Relaxed structures from a DFT study of gaseous ZnEt(SH); name: ethyl(sulfanyl)zinc

They can include metastable forms and fragments. An ion may have rearranged or come apart. Learned potentials proposed many of the starting structures.

The neutral form of ZnEt(SH) (2 C, 6 H, 1 S and 1 Zn atoms, singlet), relaxed in ωB97X-D3(BJ):
10
pbc="F F F"
Zn -1.047 -0.713 0.613
C 0.886 0.848 -0.95
C 0.351 0.63 0.473
H 1.67 1.612 -0.972
H 1.313 -0.068 -1.366
H 0.097 1.174 -1.633
H -0.04 1.57 0.876
H 1.169 0.338 1.141
S -2.624 -2.201 0.75
H -1.775 -3.189 1.068

The cation of ZnEt(SH) (2 C, 6 H, 1 S and 1 Zn atoms, charge +1, doublet), relaxed in ωB97X-D3(BJ):
10
pbc="F F F"
Zn 1.299 0.249 -0.286
C -1.366 -0.021 0.75
C -0.71 -0.494 -0.49
H -2.413 -0.386 0.685
H -0.959 -0.461 1.663
H -1.439 1.066 0.827
H -0.934 0.012 -1.432
H -0.443 -1.55 -0.576
S 3.261 1.041 0.015
H 3.704 0.545 -1.154

The anion of ZnEt(SH) (2 C, 6 H, 1 S and 1 Zn atoms, charge -1, doublet), relaxed in ωB97X-D3(BJ):
10
pbc="F F F"
Zn -0.235 -1.19 1.213
C 0.356 0.969 -0.756
C 0.821 0.449 0.61
H 0.907 1.858 -1.103
H 0.463 0.2 -1.529
H -0.707 1.234 -0.736
H 0.719 1.233 1.372
H 1.888 0.193 0.579
S -1.911 -1.964 -0.212
H -2.302 -2.983 0.561
